Relaxed structures from a DFT study of Ti at the coincidence interface of Al(111) with Ti-terminated TiN(111)

They can include metastable forms and reference structures, such as a clean host or a free molecule. Learned potentials proposed many of the starting structures, and made any amorphous part.

A slab (Al76N36Ti49, net moment 7.2 μB), relaxed in r2SCAN with the first 37 atoms held:
161
Lattice="9.8873 2.4465 0 -7.0623 7.3394 0 0 0 34.39" pbc="T T F"
N 0.51 1.651 12.613
N 8.289 2.085 12.632
N -2.309 2.472 12.582
N 5.453 2.889 12.619
N 2.589 3.69 12.619
N -0.232 4.516 12.582
N -3.04 5.293 12.582
N 4.727 5.708 12.613
N -5.85 6.095 12.632
N 1.868 6.548 12.632
N -0.93 7.368 12.613
N -3.735 8.148 12.619
Ti 4.965 1.277 13.782
Ti 2.176 2.038 13.782
Ti -0.648 2.907 13.762
Ti 7.121 3.331 13.797
Ti -3.494 3.637 13.762
Ti 4.229 4.073 13.782
Ti 1.372 4.914 13.797
Ti -1.438 5.737 13.762
Ti -4.186 6.482 13.797
Ti 3.514 6.868 13.76
Ti -6.95 7.361 13.76
Ti 0.68 7.838 13.76
Al 3.79 2.463 16.039
Al 6.525 2.105 16.068
Al -1.913 2.465 16.087
Al 0.879 2.618 16.066
Al -0.423 4.862 16.087
Al 5.38 4.905 16.066
Al -3.244 4.954 16.087
Al 2.732 5.011 16.068
Al -1.952 7.204 16.066
Al -4.95 7.612 16.068
Al 9.144 2.447 16.217
Al 1.126 7.108 16.217
Al 3.923 7.62 16.217
Ti 0.024 0.018 6.502
Ti 4.966 1.243 6.5
Ti 2.143 2.056 6.5
Ti -0.682 2.872 6.501
Ti 7.084 3.281 6.501
Ti -3.509 3.687 6.501
Ti 4.259 4.094 6.5
Ti 1.436 4.909 6.501
Ti -1.389 5.728 6.501
Ti -4.214 6.543 6.501
Ti 3.554 6.949 6.502
Ti 0.728 7.766 6.502
N 1.673 0.423 7.645
N -1.152 1.24 7.643
N 6.616 1.651 7.645
N 3.79 2.463 7.647
N 0.966 3.279 7.644
N -1.86 4.095 7.642
N 5.908 4.502 7.644
N -4.687 4.908 7.643
N 3.081 5.317 7.645
N 0.258 6.135 7.643
N -2.567 6.949 7.644
N 2.377 8.172 7.644
Ti 3.319 0.832 8.865
Ti 0.497 1.647 8.862
Ti 8.266 2.056 8.863
Ti -2.329 2.462 8.86
Ti 5.438 2.871 8.864
Ti 2.613 3.687 8.865
Ti -0.212 4.505 8.861
Ti -3.04 5.317 8.86
Ti 4.729 5.723 8.862
Ti -5.863 6.13 8.863
Ti 1.905 6.543 8.864
Ti -0.919 7.359 8.862
N 0.029 0.014 10.134
N 4.968 1.244 10.135
N 2.145 2.052 10.135
N -0.679 2.871 10.125
N 7.09 3.282 10.131
N -3.51 3.683 10.125
N 4.256 4.093 10.135
N 1.431 4.912 10.131
N -1.391 5.729 10.125
N -4.214 6.536 10.131
N 3.549 6.945 10.134
N 0.729 7.77 10.134
Ti -1.146 1.236 11.402
Ti 6.62 1.66 11.4
Ti 3.79 2.462 11.402
Ti 0.969 3.274 11.398
Ti -1.86 4.094 11.386
Ti 5.903 4.5 11.398
Ti -4.693 4.904 11.402
Ti 3.07 5.315 11.4
Ti 0.258 6.141 11.402
Ti -2.565 6.953 11.398
Ti -5.383 7.752 11.4
Ti 2.377 8.171 11.406
Al 5.186 1.634 18.415
Al -0.471 1.651 18.43
Al 2.367 1.668 18.416
Al -1.865 4.098 18.428
Al 0.986 4.103 18.403
Al 3.808 4.101 18.418
Al 6.601 4.076 18.412
Al -0.443 6.532 18.426
Al -3.295 6.557 18.41
Al 5.205 6.565 18.431
Al 2.421 6.539 18.486
Al -6.114 6.587 18.487
Al 0.937 8.96 18.487
Al 0.959 0.844 20.746
Al -0.455 3.292 20.726
Al 2.368 3.287 20.717
Al 5.186 3.29 20.718
Al 8.006 3.296 20.744
Al -4.685 5.733 20.743
Al -1.875 5.738 20.725
Al 0.951 5.726 20.735
Al 6.6 5.733 20.724
Al -3.281 8.188 20.719
Al -0.466 8.184 20.744
Al 3.78 5.731 20.751
Al 2.369 8.178 20.776
Al 0.95 2.472 23.028
Al 3.762 2.485 23.032
Al 2.333 4.916 23.043
Al 5.156 4.924 23.027
Al -4.68 7.358 23.048
Al -1.874 7.393 23.035
Al -1.879 2.5 23.062
Al 6.588 2.524 23.059
Al 9.435 2.492 23.063
Al -3.277 4.915 23.069
Al -0.488 4.926 23.057
Al 0.934 7.391 23.06
Al 3.775 7.356 23.075
Al -0.481 1.702 25.346
Al 2.343 1.68 25.318
Al 5.177 1.669 25.336
Ti -1.888 4.119 25.34
Al 0.916 4.133 25.327
Al 3.764 4.116 25.331
Al -3.29 6.542 25.337
Al -0.484 6.545 25.349
Al 6.59 4.156 25.362
Al 5.219 6.541 25.371
Al -6.116 6.561 25.353
Al 2.361 6.574 25.363
Al 0.93 9.023 25.355
Al -0.436 3.346 27.627
Al 2.344 3.309 27.628
Al 5.187 3.288 27.643
Al 7.963 3.348 27.644
Al -1.873 5.767 27.637
Al -3.33 8.209 27.633
Al 0.911 0.87 27.662
Al -4.702 5.737 27.652
Al 1.026 5.775 27.702
Al 3.81 5.761 27.655
Al -0.489 8.15 27.658
Al 2.321 8.243 27.685

A slab (Al76N36Ti49, net moment 7.2 μB), relaxed in r2SCAN with the first 37 atoms held:
161
Lattice="9.8873 2.4465 0 -7.0623 7.3394 0 0 0 34.39" pbc="T T F"
N 0.51 1.651 12.613
N 8.289 2.085 12.632
N -2.309 2.472 12.582
N 5.453 2.889 12.619
N 2.589 3.69 12.619
N -0.232 4.516 12.582
N -3.04 5.293 12.582
N 4.727 5.708 12.613
N -5.85 6.095 12.632
N 1.868 6.548 12.632
N -0.93 7.368 12.613
N -3.735 8.148 12.619
Ti 4.965 1.277 13.782
Ti 2.176 2.038 13.782
Ti -0.648 2.907 13.762
Ti 7.121 3.331 13.797
Ti -3.494 3.637 13.762
Ti 4.229 4.073 13.782
Ti 1.372 4.914 13.797
Ti -1.438 5.737 13.762
Ti -4.186 6.482 13.797
Ti 3.514 6.868 13.76
Ti -6.95 7.361 13.76
Ti 0.68 7.838 13.76
Al 3.79 2.463 16.039
Al 6.525 2.105 16.068
Al -1.913 2.465 16.087
Al 0.879 2.618 16.066
Al -0.423 4.862 16.087
Al 5.38 4.905 16.066
Al -3.244 4.954 16.087
Al 2.732 5.011 16.068
Al -1.952 7.204 16.066
Al -4.95 7.612 16.068
Al 9.144 2.447 16.217
Al 1.126 7.108 16.217
Al 3.923 7.62 16.217
Ti 0.024 0.018 6.503
Ti 4.966 1.243 6.5
Ti 2.143 2.056 6.5
Ti -0.682 2.871 6.501
Ti 7.084 3.28 6.501
Ti -3.509 3.687 6.501
Ti 4.259 4.094 6.5
Ti 1.435 4.91 6.502
Ti -1.39 5.728 6.501
Ti -4.214 6.543 6.502
Ti 3.553 6.948 6.503
Ti 0.728 7.766 6.503
N 1.672 0.423 7.645
N -1.152 1.24 7.643
N 6.615 1.65 7.646
N 3.79 2.463 7.647
N 0.965 3.279 7.645
N -1.86 4.094 7.642
N 5.908 4.502 7.644
N -4.687 4.908 7.643
N 3.081 5.317 7.646
N 0.258 6.135 7.643
N -2.567 6.949 7.644
N 2.377 8.172 7.644
Ti 3.318 0.832 8.865
Ti 0.497 1.647 8.862
Ti 8.265 2.056 8.864
Ti -2.329 2.461 8.86
Ti 5.438 2.871 8.865
Ti 2.612 3.687 8.865
Ti -0.212 4.505 8.861
Ti -3.04 5.316 8.86
Ti 4.729 5.723 8.863
Ti -5.863 6.13 8.863
Ti 1.904 6.543 8.864
Ti -0.92 7.359 8.862
N 0.029 0.014 10.134
N 4.968 1.244 10.135
N 2.145 2.052 10.135
N -0.679 2.871 10.125
N 7.09 3.282 10.131
N -3.51 3.683 10.125
N 4.256 4.093 10.135
N 1.431 4.912 10.131
N -1.392 5.729 10.125
N -4.214 6.536 10.131
N 3.549 6.945 10.134
N 0.729 7.77 10.135
Ti -1.145 1.237 11.402
Ti 6.62 1.66 11.401
Ti 3.79 2.462 11.402
Ti 0.968 3.274 11.397
Ti -1.861 4.093 11.385
Ti 5.904 4.5 11.398
Ti -4.693 4.903 11.402
Ti 3.07 5.314 11.401
Ti 0.258 6.141 11.403
Ti -2.565 6.952 11.397
Ti -5.384 7.753 11.4
Ti 2.378 8.171 11.407
Al 5.181 1.631 18.422
Al -0.466 1.656 18.431
Al 2.367 1.672 18.424
Al -1.864 4.104 18.416
Al 0.982 4.104 18.41
Al 3.8 4.091 18.419
Al 6.603 4.073 18.404
Al -0.446 6.533 18.437
Al -3.298 6.571 18.411
Al 5.206 6.568 18.426
Al 2.413 6.539 18.485
Al -6.124 6.591 18.484
Al 0.927 8.962 18.487
Al -0.461 3.308 20.727
Al 2.371 3.285 20.73
Al 5.193 3.293 20.717
Al 8.008 3.306 20.724
Al -4.705 5.748 20.73
Al -1.885 5.745 20.729
Al 0.951 5.734 20.75
Al 3.788 5.729 20.734
Al 6.601 5.741 20.693
Al 0.951 0.859 20.766
Al -3.292 8.182 20.752
Al -0.475 8.186 20.765
Al 2.358 8.182 20.761
Al 6.598 2.516 23.036
Al -3.326 4.933 23.02
Al 2.361 4.92 23.029
Al 5.173 4.935 23.024
Al 3.746 7.368 23.044
Al -1.889 2.532 23.051
Al 0.952 2.501 23.063
Al 3.781 2.475 23.05
Al 9.406 2.512 23.063
Al -0.476 4.96 23.07
Al -4.707 7.369 23.075
Al -1.874 7.37 23.076
Al 0.916 7.379 23.069
Al 2.351 1.68 25.349
Al 5.182 1.663 25.333
Al 3.752 4.136 25.316
Al 6.588 4.133 25.334
Al 0.921 4.163 25.343
Al 2.321 6.584 25.329
Al 5.17 6.576 25.331
Al 0.926 9.006 25.348
Al -0.49 1.706 25.359
Al -1.9 4.172 25.356
Al -6.124 6.589 25.364
Al -3.27 6.555 25.362
Ti -0.489 6.578 25.364
Al 5.138 3.33 27.629
Al -0.521 3.381 27.642
Al 6.588 5.746 27.64
Al 0.98 5.804 27.639
Al 3.752 5.766 27.633
Al -3.285 8.186 27.642
Al -0.468 8.238 27.638
Al 0.903 0.922 27.68
Al 2.321 3.322 27.657
Al 7.984 3.274 27.655
Al -4.682 5.78 27.658
Al 2.429 8.239 27.708

A slab (Al76N36Ti49, net moment 7.2 μB), relaxed in r2SCAN with the first 37 atoms held:
161
Lattice="9.8873 2.4465 0 -7.0623 7.3394 0 0 0 34.39" pbc="T T F"
N 0.51 1.651 12.613
N 8.289 2.085 12.632
N -2.309 2.472 12.582
N 5.453 2.889 12.619
N 2.589 3.69 12.619
N -0.232 4.516 12.582
N -3.04 5.293 12.582
N 4.727 5.708 12.613
N -5.85 6.095 12.632
N 1.868 6.548 12.632
N -0.93 7.368 12.613
N -3.735 8.148 12.619
Ti 4.965 1.277 13.782
Ti 2.176 2.038 13.782
Ti -0.648 2.907 13.762
Ti 7.121 3.331 13.797
Ti -3.494 3.637 13.762
Ti 4.229 4.073 13.782
Ti 1.372 4.914 13.797
Ti -1.438 5.737 13.762
Ti -4.186 6.482 13.797
Ti 3.514 6.868 13.76
Ti -6.95 7.361 13.76
Ti 0.68 7.838 13.76
Al 3.79 2.463 16.039
Al 6.525 2.105 16.068
Al -1.913 2.465 16.087
Al 0.879 2.618 16.066
Al -0.423 4.862 16.087
Al 5.38 4.905 16.066
Al -3.244 4.954 16.087
Al 2.732 5.011 16.068
Al -1.952 7.204 16.066
Al -4.95 7.612 16.068
Al 9.144 2.447 16.217
Al 1.126 7.108 16.217
Al 3.923 7.62 16.217
Ti 0.024 0.018 6.501
Ti 4.966 1.243 6.499
Ti 2.143 2.056 6.499
Ti -0.682 2.872 6.5
Ti 7.084 3.28 6.501
Ti -3.509 3.687 6.501
Ti 4.259 4.094 6.499
Ti 1.436 4.91 6.501
Ti -1.39 5.728 6.5
Ti -4.214 6.543 6.501
Ti 3.553 6.948 6.502
Ti 0.728 7.766 6.501
N 1.673 0.423 7.645
N -1.152 1.24 7.643
N 6.616 1.651 7.645
N 3.79 2.464 7.646
N 0.965 3.279 7.644
N -1.86 4.094 7.641
N 5.908 4.502 7.644
N -4.687 4.908 7.643
N 3.081 5.317 7.645
N 0.258 6.135 7.643
N -2.567 6.949 7.644
N 2.377 8.172 7.644
Ti 3.319 0.832 8.864
Ti 0.497 1.647 8.861
Ti 8.266 2.056 8.863
Ti -2.329 2.462 8.86
Ti 5.438 2.871 8.864
Ti 2.612 3.687 8.864
Ti -0.212 4.505 8.86
Ti -3.04 5.317 8.86
Ti 4.729 5.723 8.862
Ti -5.863 6.13 8.863
Ti 1.904 6.543 8.863
Ti -0.919 7.359 8.862
N 0.029 0.014 10.134
N 4.968 1.244 10.135
N 2.145 2.052 10.135
N -0.679 2.871 10.124
N 7.09 3.282 10.13
N -3.511 3.683 10.124
N 4.256 4.093 10.135
N 1.431 4.912 10.13
N -1.391 5.729 10.124
N -4.214 6.536 10.131
N 3.549 6.945 10.134
N 0.729 7.77 10.134
Ti -1.146 1.236 11.402
Ti 6.62 1.66 11.4
Ti 3.79 2.463 11.402
Ti 0.968 3.274 11.397
Ti -1.861 4.094 11.385
Ti 5.903 4.5 11.397
Ti -4.692 4.903 11.402
Ti 3.07 5.315 11.4
Ti 0.258 6.141 11.402
Ti -2.565 6.952 11.397
Ti -5.384 7.753 11.4
Ti 2.377 8.171 11.407
Al -0.466 1.648 18.426
Al 5.18 1.642 18.422
Al 2.37 1.677 18.424
Al -1.863 4.101 18.415
Al 0.993 4.097 18.411
Al 3.808 4.094 18.423
Al 6.6 4.081 18.412
Al -0.445 6.531 18.427
Al -3.29 6.566 18.408
Al 5.208 6.566 18.428
Al 2.422 6.538 18.484
Al -6.113 6.597 18.481
Al 0.925 8.96 18.485
Al -0.455 3.293 20.712
Al 2.374 3.295 20.741
Al 5.19 3.295 20.737
Al 8.005 3.297 20.737
Al -1.882 5.741 20.722
Al 0.947 5.734 20.737
Al 3.797 5.733 20.744
Al 6.612 5.738 20.721
Al -4.682 5.75 20.73
Al -3.289 8.196 20.744
Al 0.951 0.86 20.756
Al -0.483 8.18 20.753
Al 2.363 8.191 20.758
Al 0.953 2.481 23.042
Al 3.77 2.495 23.049
Al -0.462 4.927 23.039
Al 2.355 4.934 23.034
Al 5.196 4.956 23.047
Al 0.93 7.375 23.034
Al 3.771 7.39 23.025
Al -1.882 2.494 23.061
Al 6.578 2.499 23.056
Al 9.398 2.505 23.057
Al -3.274 4.948 23.07
Al -4.707 7.382 23.054
Al -1.884 7.379 23.06
Al 0.942 4.107 25.35
Al 3.772 4.154 25.319
Al -6.161 6.57 25.334
Al -0.472 6.56 25.347
Al 2.345 6.571 25.312
Al 5.194 6.612 25.342
Al 0.901 9.017 25.338
Al -0.475 1.705 25.384
Al 2.347 1.677 25.355
Al 5.148 1.684 25.361
Al -1.851 4.131 25.418
Al 6.583 4.151 25.367
Al -3.302 6.595 25.375
Al 2.385 3.34 27.633
Al 0.929 5.712 27.626
Al 3.815 5.806 27.623
Al 2.29 8.147 27.642
Ti -3.333 8.239 27.609
Al 0.932 0.841 27.66
Al 5.139 3.325 27.675
Al 8.061 3.318 27.656
Al 6.623 5.733 27.674
Al -4.742 5.81 27.687
Al -1.91 5.799 27.695
Al -0.52 8.215 27.688

A slab (Al77N36Ti49, net moment 7.5 μB), relaxed in r2SCAN with the first 37 atoms held:
162
Lattice="9.8873 2.4465 0 -7.0623 7.3394 0 0 0 34.39" pbc="T T F"
N 0.51 1.651 12.613
N 8.289 2.085 12.632
N -2.309 2.472 12.582
N 5.453 2.889 12.619
N 2.589 3.69 12.619
N -0.232 4.516 12.582
N -3.04 5.293 12.582
N 4.727 5.708 12.613
N -5.85 6.095 12.632
N 1.868 6.548 12.632
N -0.93 7.368 12.613
N -3.735 8.148 12.619
Ti 4.965 1.277 13.782
Ti 2.176 2.038 13.782
Ti -0.648 2.907 13.762
Ti 7.121 3.331 13.797
Ti -3.494 3.637 13.762
Ti 4.229 4.073 13.782
Ti 1.372 4.914 13.797
Ti -1.438 5.737 13.762
Ti -4.186 6.482 13.797
Ti 3.514 6.868 13.76
Ti -6.95 7.361 13.76
Ti 0.68 7.838 13.76
Al 3.79 2.463 16.039
Al 6.525 2.105 16.068
Al -1.913 2.465 16.087
Al 0.879 2.618 16.066
Al -0.423 4.862 16.087
Al 5.38 4.905 16.066
Al -3.244 4.954 16.087
Al 2.732 5.011 16.068
Al -1.952 7.204 16.066
Al -4.95 7.612 16.068
Al 9.144 2.447 16.217
Al 1.126 7.108 16.217
Al 3.923 7.62 16.217
Ti 3.318 0.834 4.429
Ti 0.06 0.027 6.482
Ti 4.935 1.235 6.528
Ti 2.165 2.033 6.529
Ti -0.672 2.876 6.49
Ti 7.083 3.27 6.49
Ti -3.518 3.693 6.49
Ti 4.249 4.059 6.479
Ti 1.431 4.9 6.49
Ti -1.415 5.754 6.481
Ti -4.205 6.573 6.529
Ti 3.564 6.949 6.491
Ti 0.723 7.775 6.491
N -1.149 1.239 7.624
N 6.631 1.654 7.647
N 0.955 3.29 7.646
N -1.861 4.097 7.623
N 5.906 4.5 7.626
N -4.691 4.893 7.644
N 3.082 5.314 7.627
N 0.255 6.136 7.624
N 2.379 8.174 7.625
N 1.673 0.423 7.683
N 3.79 2.463 7.685
N -2.566 6.95 7.683
Ti -2.329 2.462 8.843
Ti 1.904 6.543 8.847
Ti 3.319 0.832 8.912
Ti 0.489 1.657 8.863
Ti 8.277 2.059 8.856
Ti 5.451 2.873 8.866
Ti 2.603 3.696 8.866
Ti -0.22 4.514 8.853
Ti -3.045 5.304 8.861
Ti 4.726 5.712 8.855
Ti -5.865 6.117 8.864
Ti -0.907 7.364 8.863
N 0.032 0.015 10.133
N 4.974 1.246 10.143
N 2.141 2.057 10.144
N -0.683 2.875 10.121
N 7.095 3.283 10.127
N -3.512 3.677 10.121
N 4.255 4.089 10.134
N 1.427 4.916 10.127
N -1.394 5.732 10.124
N -4.215 6.529 10.139
N 3.548 6.939 10.131
N 0.734 7.772 10.131
Ti -1.147 1.236 11.4
Ti 6.62 1.66 11.399
Ti 3.791 2.465 11.405
Ti 0.969 3.274 11.396
Ti -1.86 4.092 11.382
Ti 5.905 4.501 11.395
Ti -4.693 4.904 11.401
Ti 3.07 5.317 11.398
Ti 0.259 6.141 11.4
Ti -2.564 6.951 11.4
Ti -5.386 7.752 11.403
Ti 2.376 8.171 11.404
Al -0.464 1.648 18.427
Al 5.185 1.634 18.418
Al 2.376 1.672 18.416
Al -1.859 4.094 18.412
Al 0.998 4.096 18.402
Al 3.814 4.091 18.42
Al 6.601 4.071 18.409
Al -0.437 6.524 18.423
Al -3.287 6.564 18.404
Al 5.214 6.559 18.426
Al 2.431 6.534 18.479
Al -6.113 6.59 18.48
Al 0.932 8.953 18.481
Al 0.962 0.854 20.743
Al -0.448 3.287 20.702
Al 2.38 3.286 20.735
Al 5.194 3.285 20.734
Al 8.01 3.287 20.724
Al -4.675 5.742 20.724
Al -1.866 5.732 20.702
Al 0.963 5.72 20.725
Al 3.802 5.726 20.747
Al 6.614 5.729 20.703
Al -3.278 8.187 20.733
Al -0.467 8.17 20.742
Al 2.377 8.178 20.751
Al -1.873 2.485 23.02
Al 0.947 2.489 23.045
Al 6.595 2.477 23.047
Al 9.422 2.494 23.035
Al -3.282 4.929 23.023
Al -0.458 4.921 23.017
Al 2.376 4.926 23.048
Al 5.198 4.932 23.046
Al -4.701 7.388 23.049
Al -1.874 7.366 23.042
Al 0.954 7.361 23.033
Al 3.791 7.38 23.037
Al 3.777 2.483 23.067
Al -0.526 1.676 25.346
Al -1.871 4.116 25.343
Al 0.974 4.114 25.325
Al 6.59 4.104 25.334
Al -0.429 6.502 25.333
Al -6.154 6.633 25.328
Al -3.296 6.584 25.332
Al 2.435 6.566 25.323
Al 0.914 8.949 25.32
Al 5.174 1.622 25.372
Al 2.335 1.709 25.369
Al 3.829 4.126 25.375
Al 5.224 6.63 25.362
Al 0.757 1.372 27.715
Al -2.078 2.451 27.662
Al 5.452 3.065 27.696
Al 2.423 3.587 27.682
Al -0.306 4.756 27.658
Al -3.115 5.141 27.672
Al 4.441 5.612 27.744
Al -0.802 7.687 27.727
Al -3.541 8.098 27.683
Al 8.43 2.141 27.894
Al 1.798 6.61 27.915
Al 4.1 8.386 27.876

A slab (Al76N36Ti49, net moment 7.2 μB), relaxed in r2SCAN with the first 37 atoms held:
161
Lattice="9.8873 2.4465 0 -7.0623 7.3394 0 0 0 34.39" pbc="T T F"
N 0.51 1.651 12.613
N 8.289 2.085 12.632
N -2.309 2.472 12.582
N 5.453 2.889 12.619
N 2.589 3.69 12.619
N -0.232 4.516 12.582
N -3.04 5.293 12.582
N 4.727 5.708 12.613
N -5.85 6.095 12.632
N 1.868 6.548 12.632
N -0.93 7.368 12.613
N -3.735 8.148 12.619
Ti 4.965 1.277 13.782
Ti 2.176 2.038 13.782
Ti -0.648 2.907 13.762
Ti 7.121 3.331 13.797
Ti -3.494 3.637 13.762
Ti 4.229 4.073 13.782
Ti 1.372 4.914 13.797
Ti -1.438 5.737 13.762
Ti -4.186 6.482 13.797
Ti 3.514 6.868 13.76
Ti -6.95 7.361 13.76
Ti 0.68 7.838 13.76
Al 3.79 2.463 16.039
Al 6.525 2.105 16.068
Al -1.913 2.465 16.087
Al 0.879 2.618 16.066
Al -0.423 4.862 16.087
Al 5.38 4.905 16.066
Al -3.244 4.954 16.087
Al 2.732 5.011 16.068
Al -1.952 7.204 16.066
Al -4.95 7.612 16.068
Al 9.144 2.447 16.217
Al 1.126 7.108 16.217
Al 3.923 7.62 16.217
Ti 0.024 0.018 6.502
Ti 4.966 1.243 6.5
Ti 2.143 2.056 6.5
Ti -0.682 2.871 6.501
Ti 7.084 3.28 6.501
Ti -3.509 3.687 6.501
Ti 4.259 4.095 6.5
Ti 1.436 4.91 6.502
Ti -1.389 5.728 6.501
Ti -4.214 6.543 6.501
Ti 3.553 6.948 6.502
Ti 0.729 7.766 6.502
N 1.673 0.423 7.645
N -1.152 1.24 7.643
N 6.616 1.651 7.645
N 3.79 2.463 7.647
N 0.965 3.279 7.644
N -1.86 4.094 7.641
N 5.908 4.502 7.644
N -4.687 4.908 7.643
N 3.081 5.317 7.646
N 0.258 6.135 7.643
N -2.567 6.949 7.644
N 2.377 8.172 7.644
Ti 3.319 0.832 8.865
Ti 0.497 1.647 8.862
Ti 8.265 2.057 8.863
Ti -2.329 2.462 8.86
Ti 5.438 2.871 8.865
Ti 2.612 3.687 8.865
Ti -0.212 4.505 8.861
Ti -3.04 5.317 8.86
Ti 4.729 5.723 8.862
Ti -5.863 6.13 8.863
Ti 1.904 6.543 8.864
Ti -0.919 7.36 8.862
N 0.029 0.014 10.134
N 4.968 1.244 10.135
N 2.145 2.052 10.135
N -0.679 2.871 10.124
N 7.09 3.282 10.13
N -3.511 3.683 10.125
N 4.256 4.093 10.135
N 1.431 4.912 10.131
N -1.391 5.729 10.124
N -4.214 6.536 10.131
N 3.549 6.945 10.135
N 0.729 7.77 10.134
Ti -1.146 1.236 11.402
Ti 6.62 1.66 11.4
Ti 3.79 2.462 11.402
Ti 0.968 3.274 11.397
Ti -1.86 4.093 11.385
Ti 5.904 4.499 11.397
Ti -4.692 4.904 11.402
Ti 3.07 5.315 11.401
Ti 0.257 6.141 11.403
Ti -2.565 6.952 11.397
Ti -5.383 7.753 11.4
Ti 2.377 8.171 11.407
Al -0.469 1.649 18.426
Al 5.174 1.633 18.423
Al 2.364 1.67 18.422
Al -1.874 4.104 18.415
Al 0.985 4.103 18.401
Al 3.798 4.089 18.424
Al 6.591 4.07 18.409
Al -0.454 6.531 18.43
Al -3.303 6.563 18.408
Al 5.193 6.554 18.432
Al 2.411 6.537 18.496
Al -6.126 6.591 18.483
Al 0.924 8.948 18.486
Al 0.946 0.865 20.747
Al -0.474 3.298 20.696
Al 2.36 3.3 20.742
Al 5.182 3.272 20.727
Al 8.005 3.287 20.713
Al -4.711 5.736 20.731
Al -1.901 5.738 20.709
Al 6.588 5.723 20.701
Al 0.935 5.728 20.753
Al 3.783 5.719 20.767
Al -3.305 8.183 20.752
Al -0.483 8.164 20.759
Al 2.356 8.185 20.779
Al -1.891 2.475 23.02
Al 0.927 2.507 23.049
Al 6.594 2.47 23.043
Al 9.421 2.499 23.045
Al -3.333 4.906 23.034
Al -0.513 4.923 23.032
Al 5.173 4.915 23.041
Al 3.759 2.484 23.07
Al 2.339 4.947 23.074
Al -1.916 7.345 23.076
Al -4.733 7.384 23.065
Al 0.937 7.36 23.079
Al 3.728 7.366 23.068
Al -0.488 1.662 25.325
Al -1.906 4.121 25.328
Al 0.936 4.147 25.339
Al 3.735 4.129 25.335
Al 6.558 4.122 25.32
Al 5.136 6.578 25.348
Al 0.926 8.998 25.337
Al 5.158 1.645 25.356
Al 2.318 1.677 25.362
Al -6.132 6.538 25.379
Al -3.344 6.549 25.367
Al -0.469 6.556 25.358
Ti 2.348 6.577 25.365
Al 5.104 3.249 27.641
Al -0.482 3.276 27.618
Al 7.898 3.34 27.617
Al 3.775 5.7 27.618
Al -1.917 5.759 27.647
Al 6.555 5.777 27.629
Al 2.289 8.251 27.646
Al 0.877 0.839 27.669
Al 2.315 3.294 27.69
Al 0.896 5.725 27.674
Al -3.345 8.155 27.66
Al -0.475 8.186 27.698
